Relaxed structures: Fm-3m CaS(100) on R-3m La2GeI2(0001)

8 cells of CaS(100) on 7 of La2GeI2(0001), with [01-1] along [10-10]; the film is strained by −2.5% and −3.5% in the plane and +1.2% along its normal. The learned potential PET-MAD placed the film on the substrate, for up to three pairs of terminations. DFT then relaxed up to 6 Å on each side of the interface, with the rest of the substrate held and the rest of the film rigid, and the same atoms of each slab alone.

The interface (56 Ca, 21 Ge, 42 I, 42 La and 56 S atoms), relaxed in r2SCAN+rVV10:
217
Lattice="0 7.7546 0 -15.6699 -3.8773 0 0 0 64" pbc="T T F"
I -13.433 0.007 7.123
I -8.955 0.007 7.123
I -4.478 0.007 7.123
I -0.001 0.007 7.123
I -11.194 3.884 7.123
I -6.717 3.884 7.123
I -2.24 3.884 7.123
La -13.433 -2.583 9.198
La -11.194 1.294 9.198
La -6.717 1.294 9.198
La -2.24 1.294 9.198
La -8.956 5.171 9.198
La -4.479 5.171 9.198
La -0.002 5.171 9.198
Ge -11.194 -1.289 10.868
Ge -6.717 -1.289 10.868
Ge -13.433 2.588 10.868
Ge -8.956 2.588 10.868
Ge -4.479 2.588 10.868
Ge -0.002 2.588 10.868
Ge -2.24 6.465 10.868
La -13.431 0 12.557
La -8.954 0 12.557
La -4.477 0 12.557
La 0 0 12.557
La -11.193 3.877 12.557
La -6.716 3.877 12.557
La -2.239 3.877 12.557
I -13.431 -2.585 14.619
I -11.193 1.292 14.619
I -6.716 1.292 14.619
I -2.239 1.292 14.619
I -8.954 5.17 14.619
I -4.477 5.17 14.619
I 0 5.17 14.619
I -11.193 -1.292 17.96
I -6.716 -1.292 17.96
I -13.431 2.585 17.96
I -8.954 2.585 17.96
I -4.477 2.585 17.96
I 0 2.585 17.96
I -2.239 6.462 17.96
La -13.431 0 20.022
La -8.954 0 20.022
La -4.477 0 20.022
La 0 0 20.022
La -11.193 3.877 20.022
La -6.716 3.877 20.022
La -2.239 3.877 20.022
Ge -13.431 -2.585 21.697
Ge -11.193 1.292 21.697
Ge -6.716 1.292 21.697
Ge -2.239 1.292 21.697
Ge -8.954 5.17 21.697
Ge -4.477 5.17 21.697
Ge 0 5.17 21.697
La -11.193 -1.292 23.372
La -6.716 -1.292 23.372
La -13.431 2.585 23.372
La -8.954 2.585 23.372
La -4.477 2.585 23.372
La 0 2.585 23.372
La -2.239 6.462 23.372
I -13.431 0 25.434
I -8.954 0 25.434
I -4.477 0 25.434
I 0 0 25.434
I -11.193 3.877 25.434
I -6.716 3.877 25.434
I -2.239 3.877 25.434
I -13.431 -2.585 28.775
I -11.193 1.292 28.775
I -6.716 1.292 28.775
I -2.239 1.292 28.775
I -8.954 5.17 28.775
I -4.477 5.17 28.775
I 0 5.17 28.775
La -11.193 -1.292 30.837
La -6.716 -1.292 30.837
La -13.431 2.585 30.837
La -8.954 2.585 30.837
La -4.477 2.585 30.837
La 0 2.585 30.837
La -2.239 6.462 30.837
Ge -13.431 -0.001 32.517
Ge -8.954 -0.001 32.516
Ge -4.477 -0.002 32.515
Ge -11.194 3.876 32.516
Ge -6.717 3.877 32.517
Ge -2.239 3.877 32.518
Ge 0 7.753 32.515
La -13.429 -2.586 34.185
La -11.194 1.289 34.186
La -6.718 1.291 34.185
La -2.239 1.292 34.185
La -8.952 5.167 34.186
La -4.476 5.166 34.186
La 0 5.166 34.186
I -15.662 -1.296 36.227
I -11.172 -1.294 36.238
I -6.7 -1.289 36.248
I -13.444 2.589 36.249
I -8.975 2.585 36.241
I -4.49 2.581 36.23
I -2.237 6.467 36.251
S -11.968 0.661 39.622
S -8.049 0.659 39.622
S -4.131 0.657 39.626
S -0.216 0.657 39.627
S -11.968 4.536 39.623
S -8.049 4.538 39.622
S -4.131 4.539 39.625
S -0.215 4.539 39.626
Ca -13.928 -1.279 39.707
Ca -10.01 -1.279 39.7
Ca -6.091 -1.279 39.703
Ca -13.927 2.598 39.704
Ca -10.007 2.598 39.7
Ca -6.089 2.599 39.705
Ca -2.173 2.599 39.712
Ca -2.173 6.476 39.707
S -13.926 -1.279 42.519
S -10.009 -1.279 42.519
S -6.091 -1.279 42.523
Ca -11.967 0.66 42.496
Ca -8.05 0.659 42.495
Ca -4.133 0.658 42.498
Ca -0.214 0.658 42.499
S -13.925 2.598 42.524
S -10.008 2.598 42.519
S -6.091 2.598 42.519
S -2.173 2.598 42.52
Ca -11.967 4.536 42.496
Ca -8.05 4.537 42.496
Ca -4.133 4.538 42.498
Ca -0.214 4.538 42.498
S -2.174 6.475 42.526
Ca -13.926 -1.28 45.375
Ca -10.008 -1.28 45.375
Ca -6.091 -1.28 45.375
S -11.967 0.659 45.375
S -8.05 0.659 45.375
S -4.132 0.659 45.375
S -0.215 0.659 45.375
Ca -13.926 2.597 45.375
Ca -10.008 2.597 45.375
Ca -6.091 2.597 45.375
Ca -2.173 2.597 45.375
S -11.967 4.536 45.375
S -8.05 4.536 45.375
S -4.132 4.536 45.375
S -0.215 4.536 45.375
Ca -2.173 6.475 45.375
S -13.926 -1.28 48.251
S -10.008 -1.28 48.251
S -6.091 -1.28 48.251
Ca -11.967 0.659 48.251
Ca -8.05 0.659 48.251
Ca -4.132 0.659 48.251
Ca -0.215 0.659 48.251
S -13.926 2.597 48.251
S -10.008 2.597 48.251
S -6.091 2.597 48.251
S -2.173 2.597 48.251
Ca -11.967 4.536 48.251
Ca -8.05 4.536 48.251
Ca -4.132 4.536 48.251
Ca -0.215 4.536 48.251
S -2.173 6.475 48.251
Ca -13.926 -1.28 51.127
Ca -10.008 -1.28 51.127
Ca -6.091 -1.28 51.127
S -11.967 0.659 51.127
S -8.05 0.659 51.127
S -4.132 0.659 51.127
S -0.215 0.659 51.127
Ca -13.926 2.597 51.127
Ca -10.008 2.597 51.127
Ca -6.091 2.597 51.127
Ca -2.173 2.597 51.127
S -11.967 4.536 51.127
S -8.05 4.536 51.127
S -4.132 4.536 51.127
S -0.215 4.536 51.127
Ca -2.173 6.475 51.127
S -13.923 -1.279 53.976
S -10.005 -1.279 53.976
S -6.088 -1.279 53.976
Ca -11.963 0.66 54.009
Ca -8.046 0.66 54.009
Ca -4.128 0.66 54.009
Ca -0.211 0.66 54.009
S -13.923 2.599 53.976
S -10.005 2.599 53.976
S -6.088 2.599 53.976
S -2.17 2.599 53.976
Ca -11.963 4.537 54.009
Ca -8.046 4.537 54.009
Ca -4.128 4.537 54.009
Ca -0.211 4.537 54.009
S -2.17 6.476 53.976
Ca -13.923 -1.281 56.803
Ca -10.005 -1.281 56.803
Ca -6.088 -1.281 56.803
Ca -13.923 2.596 56.803
Ca -10.005 2.596 56.803
Ca -6.088 2.596 56.803
Ca -2.17 2.596 56.803
Ca -2.17 6.474 56.803
S -11.964 0.658 56.888
S -8.046 0.658 56.888
S -4.129 0.658 56.888
S -0.211 0.658 56.888
S -11.964 4.535 56.888
S -8.046 4.536 56.888
S -4.129 4.535 56.888
S -0.211 4.535 56.888

The strained slab of Fm-3m CaS(100) alone (56 Ca and 56 S atoms), relaxed in r2SCAN+rVV10:
112
Lattice="0 7.7546 0 -15.6699 -3.8773 0 0 0 30.72" pbc="T T F"
S -11.966 0.658 6.721
S -8.048 0.658 6.721
S -4.131 0.658 6.721
S -0.214 0.658 6.721
S -11.966 4.535 6.721
S -8.048 4.535 6.721
S -4.131 4.535 6.721
S -0.213 4.535 6.721
Ca -13.925 -1.281 6.818
Ca -10.007 -1.28 6.817
Ca -6.089 -1.281 6.817
Ca -13.924 2.597 6.817
Ca -10.007 2.597 6.817
Ca -6.09 2.597 6.817
Ca -2.172 2.597 6.817
Ca -2.172 6.474 6.817
S -13.925 -1.28 9.627
S -10.008 -1.28 9.626
S -6.09 -1.28 9.626
Ca -11.966 0.659 9.604
Ca -8.049 0.659 9.604
Ca -4.132 0.659 9.604
Ca -0.214 0.659 9.604
S -13.925 2.598 9.626
S -10.008 2.598 9.626
S -6.09 2.598 9.626
S -2.173 2.598 9.626
Ca -11.967 4.536 9.604
Ca -8.049 4.536 9.604
Ca -4.131 4.536 9.605
Ca -0.214 4.536 9.604
S -2.173 6.475 9.626
Ca -13.925 -1.279 12.482
Ca -10.008 -1.279 12.482
Ca -6.09 -1.279 12.482
S -11.967 0.66 12.482
S -8.049 0.66 12.482
S -4.132 0.66 12.482
S -0.214 0.66 12.482
Ca -13.925 2.598 12.482
Ca -10.008 2.598 12.482
Ca -6.09 2.598 12.482
Ca -2.173 2.598 12.482
S -11.967 4.537 12.482
S -8.049 4.537 12.482
S -4.132 4.537 12.482
S -0.214 4.537 12.482
Ca -2.173 6.476 12.482
S -13.925 -1.279 15.358
S -10.008 -1.279 15.358
S -6.09 -1.279 15.358
Ca -11.967 0.66 15.358
Ca -8.049 0.66 15.358
Ca -4.132 0.66 15.358
Ca -0.214 0.66 15.358
S -13.925 2.598 15.358
S -10.008 2.598 15.358
S -6.09 2.598 15.358
S -2.173 2.598 15.358
Ca -11.967 4.537 15.358
Ca -8.049 4.537 15.358
Ca -4.132 4.537 15.358
Ca -0.214 4.537 15.358
S -2.173 6.476 15.358
Ca -13.925 -1.279 18.234
Ca -10.008 -1.279 18.234
Ca -6.09 -1.279 18.234
S -11.967 0.66 18.234
S -8.049 0.66 18.234
S -4.132 0.66 18.234
S -0.214 0.66 18.234
Ca -13.925 2.598 18.234
Ca -10.008 2.598 18.234
Ca -6.09 2.598 18.234
Ca -2.173 2.598 18.234
S -11.967 4.537 18.234
S -8.049 4.537 18.234
S -4.132 4.537 18.234
S -0.214 4.537 18.234
Ca -2.173 6.476 18.234
S -13.922 -1.278 21.083
S -10.005 -1.278 21.083
S -6.087 -1.278 21.083
Ca -11.963 0.661 21.116
Ca -8.045 0.661 21.116
Ca -4.128 0.661 21.116
Ca -0.21 0.661 21.116
S -13.922 2.599 21.083
S -10.005 2.599 21.083
S -6.087 2.6 21.083
S -2.17 2.599 21.083
Ca -11.963 4.538 21.116
Ca -8.045 4.538 21.116
Ca -4.128 4.538 21.116
Ca -0.21 4.538 21.116
S -2.17 6.477 21.083
Ca -13.922 -1.28 23.91
Ca -10.005 -1.28 23.91
Ca -6.087 -1.28 23.91
Ca -13.922 2.597 23.91
Ca -10.005 2.597 23.91
Ca -6.087 2.597 23.91
Ca -2.17 2.597 23.91
Ca -2.17 6.475 23.91
S -11.963 0.659 23.995
S -8.046 0.659 23.995
S -4.128 0.659 23.995
S -0.211 0.659 23.995
S -11.963 4.536 23.995
S -8.046 4.536 23.995
S -4.128 4.536 23.995
S -0.211 4.536 23.995
